Relaxed point defects in BiTaO4 (P-1)

Each is one defect in a periodic cell, named by the atoms that it adds and removes. Nearby atoms may have rearranged, and its site needn't be the most stable one. Unless it was free, the lattice is the bulk crystal's, which may come from another functional.

O in place of one Bi atom (Bi11O49Ta12, charge +3, atomic moments summing to 1.8 μB), loosely relaxed in r2SCAN:
72
Lattice="-5.6038 -1.6918 7.6245 -6.0509 7.6861 -0.0129 -5.1166 -5.9762 -7.5901" pbc="T T T"
O -9.068 -0.981 -7.222
O -5.439 -4.972 -6.493
Ta -6.86 -3.599 -6.076
O -8.682 -3.114 -5.358
Ta -9.619 -1.274 -5.264
O -10.745 0.371 -5.224
O -8.056 -0.251 -4.829
Bi -10.077 2.425 -4.786
O -6.36 -4.009 -4.176
O -4.278 -1.747 -3.448
O -10.056 -1.637 -3.375
Bi -6.48 -0.658 -3.162
O -8.529 -5.454 -2.968
Bi -12.224 -0.558 -2.885
O -11.841 1.498 -2.692
O -8.732 1.662 -2.625
O -5.955 1.396 -2.543
Ta -6.742 -4.533 -2.354
Ta -7.066 3.074 -2.303
O -7.833 -2.825 -2.088
O -8.265 4.59 -1.976
O -5.438 3.908 -1.818
O -5.153 -3.677 -1.652
O -9.208 0.823 -1.666
O -10.54 -3.917 -1.498
O -8.389 -0.282 -1.527
Ta -9.602 -2.325 -1.449
Ta -3.906 -2.278 -1.403
O -13.89 -0.492 -1.433
O -2.69 -0.539 -1.323
O -11.128 -1.111 -1.069
O -5.282 -0.867 -1.125
Bi -4.196 1.118 -0.956
Bi -9.366 -6.546 -0.855
O -7.268 -5.115 -0.466
O -7.471 2.495 -0.4
O -9.137 -2.321 0.423
O -9.644 5.202 0.47
Bi -12.523 -1.084 0.893
Bi -7.468 6.536 0.919
Bi -6.967 -1.159 1.04
O -11.57 0.927 1.142
O -5.698 0.998 1.08
O -14.176 0.528 1.223
Ta -12.912 2.279 1.393
Ta -7.267 2.298 1.419
O -2.872 0.512 1.469
O -8.249 0.506 1.644
O -11.371 -3.756 1.659
O -11.778 3.781 1.748
O -6.211 3.847 1.71
O -8.677 -4.715 1.954
O -8.948 3.009 2.148
Ta -9.562 -3.037 2.315
Ta -10.043 4.605 2.379
O -10.778 -1.367 2.568
O -5.177 -1.28 2.574
O -7.98 -2.035 2.789
Bi -4.495 0.74 2.848
O -8.449 5.688 2.837
Bi -10.038 0.683 2.928
O -12.799 1.672 3.449
O -6.368 1.648 3.492
O -10.385 4.255 4.207
Bi -6.696 -2.405 4.752
O -8.676 0.253 4.762
O -6.072 -0.41 5.28
Ta -7.157 1.267 5.34
O -8.167 2.978 5.396
Ta -9.851 3.723 6.148
O -11.304 5.004 6.627
O -7.691 0.872 7.234

O in place of one Bi atom (Bi11O49Ta12, charge -1), loosely relaxed in r2SCAN:
72
Lattice="-5.6038 -1.6918 7.6245 -6.0509 7.6861 -0.0129 -5.1166 -5.9762 -7.5901" pbc="T T T"
O -9.137 -0.839 -7.207
O -5.433 -5.044 -6.381
Ta -6.839 -3.647 -6.097
O -8.61 -2.997 -5.554
Ta -9.6 -1.318 -5.255
O -10.761 0.337 -5.118
O -8.035 -0.271 -4.835
Bi -10.088 2.339 -4.633
O -6.5 -4.047 -4.14
O -9.948 -1.746 -3.403
O -4.288 -1.742 -3.424
Bi -6.573 -0.623 -3.061
Bi -12.185 -0.505 -2.89
O -8.327 -5.68 -2.704
O -11.66 1.548 -2.689
O -8.586 1.596 -2.709
O -5.913 1.398 -2.478
Ta -6.759 -4.597 -2.307
Ta -7.105 3.037 -2.243
O -7.772 -2.878 -1.991
O -8.263 4.608 -2.043
O -9.18 0.803 -1.675
O -5.461 3.921 -1.744
O -10.54 -3.889 -1.613
O -5.112 -3.696 -1.614
Ta -9.581 -2.272 -1.453
O -8.339 -0.408 -1.502
Ta -3.906 -2.29 -1.446
O -13.878 -0.465 -1.335
O -2.662 -0.52 -1.337
O -5.256 -0.873 -1.074
O -11.069 -1.124 -1.039
Bi -4.137 1.116 -0.885
Bi -9.293 -6.507 -0.841
O -7.218 -5.155 -0.367
O -7.559 2.582 -0.384
O -9.147 -2.419 0.441
O -9.606 5.175 0.424
Bi -12.561 -1.086 0.883
Bi -7.505 6.57 0.918
Bi -7.017 -1.098 0.961
O -5.87 0.953 1.072
O -11.556 0.892 1.185
O -14.163 0.504 1.329
O -2.906 0.523 1.344
Ta -12.906 2.255 1.49
Ta -7.31 2.297 1.46
O -8.377 0.511 1.573
O -11.327 -3.809 1.67
O -6.2 3.835 1.688
O -11.769 3.741 1.766
O -8.629 -4.693 2.047
O -9.003 3.032 2.128
Ta -9.57 -3.025 2.329
Ta -10.05 4.673 2.352
O -5.249 -1.382 2.476
O -10.792 -1.371 2.576
O -8.023 -1.963 2.785
O -8.559 5.819 2.777
Bi -4.511 0.649 2.948
Bi -10.061 0.664 2.951
O -12.733 1.659 3.488
O -6.78 1.807 3.462
O -10.37 4.288 4.207
Bi -6.682 -2.344 4.701
O -8.69 0.216 4.822
O -5.992 -0.339 5.103
Ta -7.17 1.325 5.261
O -8.229 2.963 5.546
Ta -9.905 3.761 6.147
O -11.352 5.079 6.559
O -7.611 0.814 7.222

O in place of one Bi atom (Bi11O49Ta12, charge -3), loosely relaxed in r2SCAN:
72
Lattice="-5.6038 -1.6918 7.6245 -6.0509 7.6861 -0.0129 -5.1166 -5.9762 -7.5901" pbc="T T T"
O -9.139 -0.9 -7.209
O -5.445 -5.058 -6.493
Ta -6.842 -3.679 -6.092
O -8.586 -3.015 -5.499
Ta -9.586 -1.318 -5.251
O -10.765 0.308 -5.204
O -7.998 -0.3 -4.878
Bi -10.12 2.321 -4.686
O -6.394 -4.161 -4.179
O -4.264 -1.798 -3.411
O -9.874 -1.63 -3.362
O -8.445 1.463 -3.12
Bi -12.214 -0.598 -2.884
O -8.297 -5.803 -2.753
Bi -6.79 -0.612 -2.834
O -11.662 1.435 -2.679
O -5.943 1.414 -2.49
Ta -6.741 -4.679 -2.327
O -9.19 2.496 -2.316
Ta -7.264 2.992 -2.329
O -7.885 -3.097 -2.174
O -8.144 4.807 -1.937
O -5.518 3.906 -1.749
O -10.564 -3.841 -1.612
O -5.17 -3.65 -1.602
Ta -3.904 -2.281 -1.451
Ta -9.505 -2.194 -1.404
O -13.88 -0.518 -1.34
O -2.698 -0.459 -1.33
O -8.175 -0.666 -1.19
O -5.242 -0.852 -1.085
O -11.061 -1.127 -1.024
Bi -9.278 -6.557 -0.863
Bi -4.177 1.181 -0.931
O -7.197 -5.181 -0.397
O -7.451 2.572 -0.366
O -9.618 5.193 0.421
O -9.102 -2.531 0.456
Bi -12.547 -1.092 0.895
Bi -7.082 -1.121 0.89
Bi -7.531 6.546 0.88
O -5.884 0.898 1.098
O -11.566 0.901 1.213
O -14.132 0.511 1.315
O -2.901 0.498 1.387
Ta -12.907 2.284 1.486
Ta -7.307 2.26 1.458
O -8.396 0.487 1.576
O -11.33 -3.84 1.672
O -11.767 3.792 1.658
O -6.171 3.768 1.767
O -8.635 -4.718 2.038
O -9.017 3 2.091
Ta -9.605 -3.032 2.377
Ta -10.064 4.662 2.353
O -10.728 -1.362 2.485
O -5.195 -1.402 2.546
O -8.518 5.747 2.746
O -8.04 -1.996 2.812
Bi -4.518 0.629 2.965
Bi -10.063 0.661 2.976
O -6.803 1.773 3.484
O -12.632 1.884 3.484
O -10.364 4.226 4.188
Bi -6.72 -2.385 4.722
O -8.702 0.219 4.836
O -6.009 -0.354 5.159
Ta -7.122 1.333 5.3
O -8.247 2.938 5.55
Ta -9.955 3.669 6.144
O -11.34 5.055 6.551
O -7.661 0.822 7.239

O in place of one Bi atom (Bi11O49Ta12, charge -5), loosely relaxed in r2SCAN:
72
Lattice="-5.6038 -1.6918 7.6245 -6.0509 7.6861 -0.0129 -5.1166 -5.9762 -7.5901" pbc="T T T"
O -9.162 -0.848 -7.25
O -5.371 -4.991 -6.397
Ta -6.773 -3.641 -6.057
O -8.594 -3.001 -5.603
Ta -9.531 -1.287 -5.309
O -10.639 0.405 -5.167
O -7.925 -0.335 -4.991
Bi -9.926 2.339 -4.528
O -6.475 -4.013 -4.147
O -4.285 -1.657 -3.397
O -9.827 -1.567 -3.409
O -8.291 1.592 -3.02
Bi -6.965 -0.219 -2.903
O -8.149 -5.917 -2.754
Bi -12.025 -0.4 -2.745
O -11.446 1.739 -2.662
O -5.75 1.68 -2.443
Ta -6.782 -4.575 -2.305
Ta -7.22 3.122 -2.294
O -8.05 -3.136 -2.172
O -8.65 4.392 -2.15
O -11.697 -2.58 -1.787
O -5.871 4.28 -1.575
O -5.381 -3.432 -1.475
O -10.21 -4.255 -1.422
Ta -9.692 -2.254 -1.432
Ta -4.025 -2.168 -1.417
O -13.775 -0.606 -1.298
O -2.609 -0.545 -1.281
O -8.173 -0.731 -1.205
O -5.232 -0.668 -1.047
O -10.766 -0.567 -0.953
Bi -4.001 1.232 -0.951
Bi -9.302 -6.364 -0.892
O -7.182 -5.159 -0.371
O -7.588 2.545 -0.384
O -9.242 -2.438 0.432
O -9.559 5.222 0.397
Bi -7.122 -1.056 0.748
Bi -12.341 -0.929 0.823
Bi -7.401 6.616 0.884
O -5.82 1.016 1.092
O -11.442 1.036 1.276
O -2.828 0.537 1.362
Ta -7.279 2.322 1.449
O -13.976 0.561 1.462
Ta -12.83 2.359 1.535
O -8.334 0.546 1.599
O -11.704 3.879 1.627
O -11.303 -3.781 1.671
O -6.176 3.868 1.688
O -8.582 -4.631 2.062
O -8.965 3.057 2.151
Ta -9.991 4.751 2.349
Ta -9.592 -2.968 2.394
O -5.14 -1.324 2.493
O -10.677 -1.25 2.533
O -7.993 -1.978 2.704
O -8.439 5.784 2.713
Bi -4.496 0.673 2.941
Bi -9.909 0.725 3.132
O -6.716 1.831 3.493
O -12.513 2.027 3.515
O -10.383 4.368 4.182
Bi -6.712 -2.157 4.67
O -8.433 -0.025 4.773
O -5.865 -0.247 5.052
Ta -6.993 1.512 5.365
O -8.807 2.46 5.382
Ta -9.957 3.795 6.122
O -11.361 5.227 6.519
O -7.534 0.831 7.221

O in place of one Bi atom (Bi11O49Ta12, charge -2, atomic moments summing to 0.8 μB), loosely relaxed in r2SCAN:
72
Lattice="-5.6038 -1.6918 7.6245 -6.0509 7.6861 -0.0129 -5.1166 -5.9762 -7.5901" pbc="T T T"
O -9.136 -0.907 -7.209
O -5.424 -5.028 -6.514
Ta -6.861 -3.639 -6.093
O -8.563 -2.956 -5.464
Ta -9.591 -1.269 -5.244
O -10.792 0.348 -5.234
O -8.051 -0.189 -4.802
Bi -10.161 2.376 -4.806
O -6.361 -4.195 -4.208
O -4.23 -1.784 -3.427
O -9.93 -1.611 -3.373
Bi -6.689 -0.717 -2.903
Bi -12.202 -0.584 -2.871
O -8.265 -5.842 -2.774
O -8.635 1.446 -2.766
O -11.631 1.438 -2.642
O -5.984 1.366 -2.499
Ta -6.733 -4.694 -2.338
Ta -7.193 3.006 -2.257
O -7.903 -3.122 -2.226
O -9.224 2.402 -2.023
O -8.138 4.78 -1.968
O -5.504 3.891 -1.795
O -5.17 -3.626 -1.652
O -10.569 -3.83 -1.625
Ta -3.881 -2.275 -1.459
Ta -9.493 -2.186 -1.43
O -8.133 -0.686 -1.29
O -13.875 -0.533 -1.323
O -2.688 -0.464 -1.336
O -5.224 -0.854 -1.091
O -11.052 -1.112 -1.017
Bi -9.27 -6.553 -0.881
Bi -4.158 1.177 -0.935
O -7.187 -5.161 -0.402
O -7.437 2.571 -0.343
O -9.095 -2.507 0.432
O -9.625 5.148 0.408
Bi -12.537 -1.098 0.888
Bi -7.07 -1.094 0.868
Bi -7.543 6.548 0.863
O -5.869 0.912 1.102
O -11.581 0.889 1.194
O -14.165 0.503 1.26
O -2.896 0.522 1.377
Ta -12.929 2.26 1.473
Ta -7.283 2.273 1.504
O -8.394 0.502 1.556
O -11.344 -3.813 1.683
O -11.778 3.73 1.751
O -6.172 3.806 1.766
O -8.667 -4.728 1.996
O -9.002 3.001 2.114
Ta -9.578 -3.017 2.349
Ta -10.051 4.659 2.357
O -10.72 -1.36 2.492
O -5.196 -1.408 2.518
O -8.525 5.757 2.729
O -8.016 -1.997 2.78
Bi -4.509 0.607 2.968
Bi -10.048 0.662 2.971
O -12.799 1.7 3.489
O -6.783 1.783 3.481
O -10.362 4.251 4.204
Bi -6.704 -2.369 4.7
O -8.703 0.22 4.818
O -6.003 -0.345 5.137
Ta -7.117 1.34 5.303
O -8.249 2.941 5.533
Ta -9.933 3.7 6.148
O -11.34 5.054 6.551
O -7.661 0.828 7.231

O in place of one Bi atom (Bi11O49Ta12, charge -4, atomic moments summing to 0.9 μB), loosely relaxed in r2SCAN:
72
Lattice="-5.6038 -1.6918 7.6245 -6.0509 7.6861 -0.0129 -5.1166 -5.9762 -7.5901" pbc="T T T"
O -9.135 -0.807 -7.244
O -5.366 -5 -6.416
Ta -6.766 -3.654 -6.058
O -8.578 -2.991 -5.594
Ta -9.546 -1.303 -5.322
O -10.661 0.391 -5.139
O -7.924 -0.305 -4.987
Bi -9.95 2.336 -4.519
O -6.44 -4.059 -4.15
O -4.272 -1.658 -3.396
O -9.8 -1.594 -3.424
O -8.306 1.613 -3.014
Bi -12.099 -0.429 -2.884
Bi -7.003 -0.201 -2.88
O -8.151 -5.9 -2.766
O -11.458 1.657 -2.645
O -5.759 1.655 -2.456
Ta -6.754 -4.612 -2.301
Ta -7.213 3.134 -2.298
O -7.962 -3.105 -2.163
O -8.604 4.433 -2.141
O -11.641 -2.501 -1.687
O -5.818 4.241 -1.58
O -10.184 -4.263 -1.476
O -5.321 -3.494 -1.487
Ta -9.616 -2.314 -1.451
Ta -4.029 -2.17 -1.419
O -13.769 -0.585 -1.348
O -2.622 -0.526 -1.277
O -8.287 -0.664 -1.18
O -5.249 -0.685 -1.054
O -10.698 -0.61 -0.991
Bi -4.012 1.236 -0.951
Bi -9.307 -6.382 -0.909
O -7.183 -5.168 -0.373
O -7.582 2.552 -0.385
O -9.212 -2.479 0.428
O -9.553 5.242 0.404
Bi -7.128 -1.06 0.799
Bi -12.456 -0.967 0.925
Bi -7.417 6.617 0.867
O -5.829 1.019 1.108
O -11.462 1.01 1.271
O -2.834 0.54 1.36
Ta -7.29 2.325 1.444
O -13.999 0.551 1.472
Ta -12.83 2.356 1.534
O -8.334 0.557 1.617
O -11.712 3.881 1.616
O -11.305 -3.783 1.682
O -6.167 3.874 1.678
O -8.577 -4.639 2.078
O -8.975 3.065 2.138
Ta -10.01 4.746 2.34
Ta -9.603 -2.983 2.39
O -10.707 -1.265 2.532
O -5.159 -1.32 2.475
O -8.011 -1.952 2.707
O -8.443 5.785 2.734
Bi -4.497 0.681 2.94
Bi -9.944 0.715 3.123
O -6.711 1.893 3.516
O -12.492 2.025 3.508
O -10.388 4.368 4.174
Bi -6.742 -2.148 4.672
O -8.427 0.021 4.789
O -5.884 -0.244 5.05
Ta -6.991 1.533 5.37
O -8.75 2.52 5.384
Ta -9.955 3.811 6.113
O -11.368 5.215 6.518
O -7.527 0.851 7.228

Ta in place of one O atom (Bi12O47Ta13, charge +1), loosely relaxed in r2SCAN:
72
Lattice="-5.6038 -1.6918 7.6245 -6.0509 7.6861 -0.0129 -5.1166 -5.9762 -7.5901" pbc="T T T"
O -9.032 -0.766 -7.299
Ta -9.692 1.13 -6.726
O -5.298 -5.123 -6.462
Ta -6.704 -3.82 -6.147
O -8.448 -2.977 -5.66
O -10.802 0.217 -5.364
Ta -9.515 -1.468 -5.314
O -8.22 0.007 -5.089
Bi -9.646 2.796 -4.348
O -6.553 -4.237 -4.185
O -4.15 -1.863 -3.425
O -9.644 -1.65 -3.443
Bi -12.099 -0.549 -3.104
Bi -7.031 -0.211 -3.031
O -8.498 1.583 -2.719
O -8.187 -5.863 -2.627
O -11.467 1.457 -2.576
O -5.857 1.551 -2.5
Ta -6.696 -4.68 -2.372
Ta -7.162 3.124 -2.148
O -7.855 -3.11 -1.991
O -8.338 4.607 -1.864
O -10.996 -3.329 -1.768
O -13.644 -0.901 -1.59
O -5.123 -3.76 -1.535
Ta -4.039 -2.24 -1.514
O -5.619 3.963 -1.525
Ta -9.459 -2.235 -1.421
O -5.354 -0.822 -1.174
O -10.818 -0.723 -1.184
O -2.758 -0.557 -1.195
O -8.272 -0.524 -1.16
Bi -4.238 1.091 -0.775
Bi -9.769 1.169 -0.837
Bi -9.295 -5.729 -0.604
O -7.647 2.446 -0.353
O -13.081 2.472 -0.366
O -9.241 -2.476 0.441
O -3.695 -2.444 0.478
Bi -12.471 -1.171 0.647
Bi -7.767 6.428 0.784
Bi -6.985 -1.126 0.862
O -5.839 0.883 1.039
O -2.912 0.487 1.328
O -11.42 0.9 1.271
O -8.454 0.474 1.465
Ta -12.778 2.266 1.509
Ta -7.27 2.219 1.558
O -11.24 -3.977 1.735
O -6.085 3.7 1.656
O -11.76 3.787 1.696
O -8.586 -4.75 1.875
O -8.948 3.087 2.141
Ta -10.086 4.676 2.345
Ta -9.618 -3.021 2.358
O -5.275 -1.37 2.585
O -7.959 -2.088 2.697
O -10.705 -1.425 2.69
O -8.628 5.825 2.836
Bi -9.965 0.54 3.141
Bi -4.468 0.552 3.106
O -6.782 1.673 3.395
O -12.855 1.766 3.505
O -10.62 4.249 4.176
Bi -6.893 -1.987 4.678
O -8.405 -0.222 4.699
O -5.775 -0.134 5.155
O -8.714 2.448 5.211
Ta -7.187 1.316 5.3
Ta -9.962 3.771 5.909
O -11.244 5.05 6.795
O -7.545 0.749 7.164

Ta in place of one O atom (Bi12O47Ta13, charge +3), loosely relaxed in r2SCAN:
72
Lattice="-5.6038 -1.6918 7.6245 -6.0509 7.6861 -0.0129 -5.1166 -5.9762 -7.5901" pbc="T T T"
O -9.156 -0.734 -7.215
O -5.203 -5.143 -6.446
Ta -9.92 1.052 -6.39
Ta -6.636 -3.826 -6.159
O -8.356 -3.032 -5.562
Ta -9.525 -1.615 -5.233
O -10.907 0.06 -5.164
O -8.369 -0.021 -5.029
O -6.284 -4.163 -4.173
Bi -9.647 2.896 -4.166
O -4.265 -1.857 -3.46
O -9.761 -1.856 -3.396
Bi -12.188 -0.537 -3.038
O -8.145 -5.726 -2.91
Bi -6.976 -0.237 -2.948
O -8.447 1.616 -2.673
O -11.475 1.441 -2.511
O -5.845 1.56 -2.48
Ta -6.625 -4.585 -2.38
Ta -7.144 3.153 -2.173
O -7.745 -3.038 -1.997
O -8.252 4.716 -1.894
O -5.487 3.978 -1.66
O -10.543 -3.859 -1.597
Ta -4.039 -2.207 -1.573
O -13.873 -0.454 -1.58
O -5.05 -3.793 -1.497
Ta -9.452 -2.317 -1.414
O -2.757 -0.502 -1.325
O -5.366 -0.827 -1.208
O -8.271 -0.542 -1.165
Bi -9.187 -6.296 -1.13
O -10.849 -0.897 -1.149
Bi -4.176 1.172 -0.906
Bi -9.778 1.102 -0.838
O -7.177 -5.256 -0.418
O -7.658 2.547 -0.361
O -3.709 -2.405 0.44
O -9.122 -2.504 0.464
Bi -7.876 6.379 0.704
Bi -12.574 -1.083 0.778
Bi -7.026 -1.154 0.853
O -5.936 0.847 1.059
O -11.514 0.935 1.19
O -8.499 0.478 1.435
O -2.847 0.471 1.368
Ta -12.864 2.335 1.448
Ta -7.322 2.202 1.523
O -11.24 -3.927 1.618
O -6.032 3.61 1.623
O -11.819 3.832 1.633
O -8.597 -4.718 1.987
O -9.041 3.019 2.086
Ta -9.661 -2.993 2.323
Ta -10.097 4.64 2.342
O -10.799 -1.389 2.58
O -5.275 -1.426 2.583
O -8.053 -1.951 2.816
O -8.599 5.736 2.753
Bi -4.526 0.583 2.916
Bi -10.071 0.605 3.046
O -12.805 1.755 3.475
O -6.881 1.793 3.454
O -10.519 4.232 4.204
Bi -6.783 -2.23 4.56
O -8.635 0.146 4.842
O -5.899 -0.28 5.006
Ta -7.158 1.323 5.305
O -8.227 2.942 5.591
Ta -9.895 3.797 6.016
O -11.134 5.185 6.854
O -7.522 0.689 7.188

Ta in place of one O atom (Bi12O47Ta13, charge +5), loosely relaxed in r2SCAN:
72
Lattice="-5.6038 -1.6918 7.6245 -6.0509 7.6861 -0.0129 -5.1166 -5.9762 -7.5901" pbc="T T T"
O -9.016 -0.87 -7.191
O -5.485 -5.056 -6.516
Ta -6.879 -3.78 -6.039
O -8.677 -3.045 -5.586
O -10.31 0.484 -5.525
Ta -9.723 -1.468 -5.299
O -7.913 -0.277 -4.971
Bi -10.09 2.601 -4.584
O -6.695 -4.281 -4.133
O -4.242 -1.789 -3.41
O -9.906 -1.683 -3.444
Bi -6.532 -0.532 -3.086
Bi -12.694 -0.263 -2.754
O -8.717 2.008 -2.791
O -8.092 -6.091 -2.584
O -11.435 1.5 -2.587
O -5.936 1.509 -2.61
Ta -7.176 3.11 -2.313
Ta -6.688 -4.647 -2.213
O -7.804 -3.064 -2.011
O -8.178 4.767 -1.986
O -5.035 -3.744 -1.644
O -10.702 -3.635 -1.555
Ta -9.386 -2.094 -1.567
O -5.483 3.96 -1.598
Ta -3.891 -2.228 -1.474
O -8.296 -0.439 -1.42
O -2.674 -0.429 -1.387
O -10.94 -0.865 -1.131
O -5.254 -0.817 -1.096
Bi -9.737 1.191 -1.013
Bi -9.567 -6.319 -0.863
Bi -4.181 1.166 -0.817
O -13.989 -0.419 -0.686
O -7.639 2.472 -0.412
O -13.113 2.527 -0.325
Bi -11.956 -2.605 0.064
O -9.368 -2.439 0.416
O -9.569 5.23 0.411
Bi -7.466 6.561 0.756
Bi -6.919 -1.06 0.913
O -5.818 0.946 1.129
O -2.96 0.508 1.211
Ta -13.942 -0.701 1.293
O -12.443 0.493 1.395
O -8.42 0.522 1.485
Ta -7.37 2.264 1.468
Ta -12.877 2.425 1.578
O -6.263 3.883 1.625
O -11.637 3.81 1.694
O -11.269 -3.98 1.805
O -8.564 -4.687 2.04
O -8.993 3.046 2.128
Ta -9.954 4.744 2.309
Ta -9.526 -2.94 2.377
O -5.193 -1.375 2.492
O -10.746 -1.457 2.692
O -8.412 5.872 2.693
O -7.963 -1.947 2.758
Bi -4.439 0.629 2.905
Bi -10.169 0.586 3.031
O -6.765 1.86 3.422
O -12.444 1.991 3.525
O -10.111 4.428 4.274
Bi -6.715 -2.34 4.674
O -8.797 0.389 4.753
O -6.058 -0.234 5.143
Ta -7.226 1.383 5.163
O -8.155 3.134 5.668
Ta -10.011 3.764 6.127
O -11.344 5.18 6.517
O -7.601 1.046 7.273

Ta in place of one O atom (Bi12O47Ta13, charge +7), loosely relaxed in r2SCAN:
72
Lattice="-5.6038 -1.6918 7.6245 -6.0509 7.6861 -0.0129 -5.1166 -5.9762 -7.5901" pbc="T T T"
O -9.2 -0.773 -7.213
O -5.384 -5.129 -6.47
Ta -6.891 -3.864 -6.11
O -8.601 -3.053 -5.542
Ta -9.592 -1.408 -5.331
O -10.806 0.244 -5.024
O -8.084 -0.256 -4.86
Bi -10.096 2.256 -4.68
O -6.401 -4.217 -4.164
O -9.817 -1.765 -3.353
O -4.209 -1.669 -3.414
Bi -12.22 -0.561 -3.018
Bi -7.126 -0.237 -2.816
O -8.192 -5.772 -2.73
O -8.504 1.726 -2.718
O -11.467 1.448 -2.554
O -5.806 1.478 -2.577
Ta -6.735 -4.638 -2.336
Ta -7.098 3.134 -2.26
O -8.167 4.7 -2.1
O -7.663 -2.981 -1.892
O -4.822 -3.862 -1.732
O -5.358 3.798 -1.69
Ta -9.457 -2.375 -1.588
O -10.502 -3.917 -1.532
Ta -3.83 -2.161 -1.501
O -13.89 -0.542 -1.332
O -2.649 -0.527 -1.293
O -5.314 -0.935 -1.043
Bi -9.919 1.987 -1.041
Bi -9.293 -6.528 -0.86
O -10.877 -1.063 -0.912
O -8.444 -0.531 -0.901
Bi -4.045 1.176 -0.851
O -13.007 2.4 -0.405
O -7.63 2.575 -0.383
O -9.583 5.122 0.375
O -9.183 -2.432 0.566
Bi -6.566 -1.212 0.714
Ta -9.82 -0.525 0.691
Bi -12.975 -1.22 0.775
Bi -7.427 6.463 0.894
O -5.886 0.855 1.044
O -11.257 0.787 1.142
O -2.881 0.437 1.356
O -14.076 0.538 1.353
O -8.438 0.454 1.545
Ta -12.811 2.242 1.496
Ta -7.248 2.242 1.522
O -11.657 3.724 1.604
O -11.387 -3.92 1.734
O -6.19 3.797 1.685
O -8.428 -4.568 2.042
O -8.973 2.942 2.112
Ta -9.794 -3.26 2.336
Ta -9.983 4.602 2.283
O -5.164 -1.449 2.473
O -10.296 -1.301 2.467
O -8.488 5.723 2.81
Bi -4.491 0.567 3.011
Bi -10.116 0.874 3.466
O -12.42 1.74 3.454
O -6.77 1.761 3.456
O -10.441 4.176 4.157
Bi -6.647 -2.278 4.727
O -8.564 0.101 4.844
O -5.865 -0.306 5.103
Ta -7.098 1.324 5.303
O -8.23 2.924 5.499
Ta -9.931 3.728 5.993
O -11.421 5.051 6.428
O -7.628 0.783 7.225

Ta in place of one O atom (Bi12O47Ta13, charge -1), loosely relaxed in r2SCAN:
72
Lattice="-5.6038 -1.6918 7.6245 -6.0509 7.6861 -0.0129 -5.1166 -5.9762 -7.5901" pbc="T T T"
O -9.074 -0.69 -7.248
O -5.249 -5.026 -6.481
Ta -6.75 -3.723 -6.132
O -8.519 -2.933 -5.721
O -10.518 0.46 -5.429
Ta -9.528 -1.329 -5.249
O -7.924 -0.35 -4.816
Bi -9.854 2.644 -4.496
O -6.563 -4.164 -4.175
O -9.813 -1.685 -3.436
O -4.226 -1.738 -3.362
Bi -6.693 -0.704 -2.911
Bi -12.42 -0.636 -2.843
O -8.239 -5.736 -2.699
O -8.678 1.793 -2.749
O -11.614 1.374 -2.518
O -5.989 1.3 -2.383
Ta -6.642 -4.643 -2.333
Ta -7.17 2.944 -2.317
O -8.176 4.634 -2.105
O -7.767 -2.994 -2.025
O -10.997 -3.376 -1.801
O -4.947 -3.798 -1.683
O -5.463 3.708 -1.6
Ta -3.825 -2.29 -1.464
Ta -9.488 -2.27 -1.433
O -13.967 -0.636 -1.286
O -8.266 -0.528 -1.302
O -2.672 -0.549 -1.236
O -10.819 -0.804 -1.095
O -5.237 -0.962 -1.013
Bi -4.203 1.093 -0.863
Bi -9.35 -5.497 -0.763
Bi -9.785 1.132 -0.847
O -7.02 -5.08 -0.4
O -7.687 2.538 -0.382
O -9.553 5.102 0.442
O -9.193 -2.44 0.469
Ta -15.141 -0.206 0.496
Bi -12.442 -1.265 0.925
Bi -7.028 -1.096 0.894
O -5.902 0.934 1.047
Bi -7.64 6.405 1.039
O -11.367 0.881 1.107
O -8.514 0.518 1.36
O -2.839 0.492 1.402
Ta -13.075 1.837 1.401
Ta -7.282 2.308 1.487
O -11.754 3.637 1.695
O -6.174 3.83 1.693
O -11.212 -3.931 1.759
O -8.485 -4.633 2.112
O -8.993 3.014 2.157
Ta -10.249 4.525 2.28
Ta -9.517 -2.987 2.414
O -5.2 -1.393 2.461
O -10.743 -1.38 2.646
O -7.985 -1.908 2.802
O -8.6 5.741 2.897
Bi -4.454 0.572 3.001
Bi -10.067 0.66 2.966
O -12.573 1.547 3.414
O -6.899 1.664 3.362
O -10.604 4.222 4.214
Bi -6.671 -2.16 4.817
O -8.712 0.063 4.847
O -5.893 -0.138 5.087
Ta -7.284 1.335 5.224
O -8.486 2.865 5.277
Ta -10.08 3.628 6.024
O -11.456 4.911 6.672
O -7.543 0.81 7.172
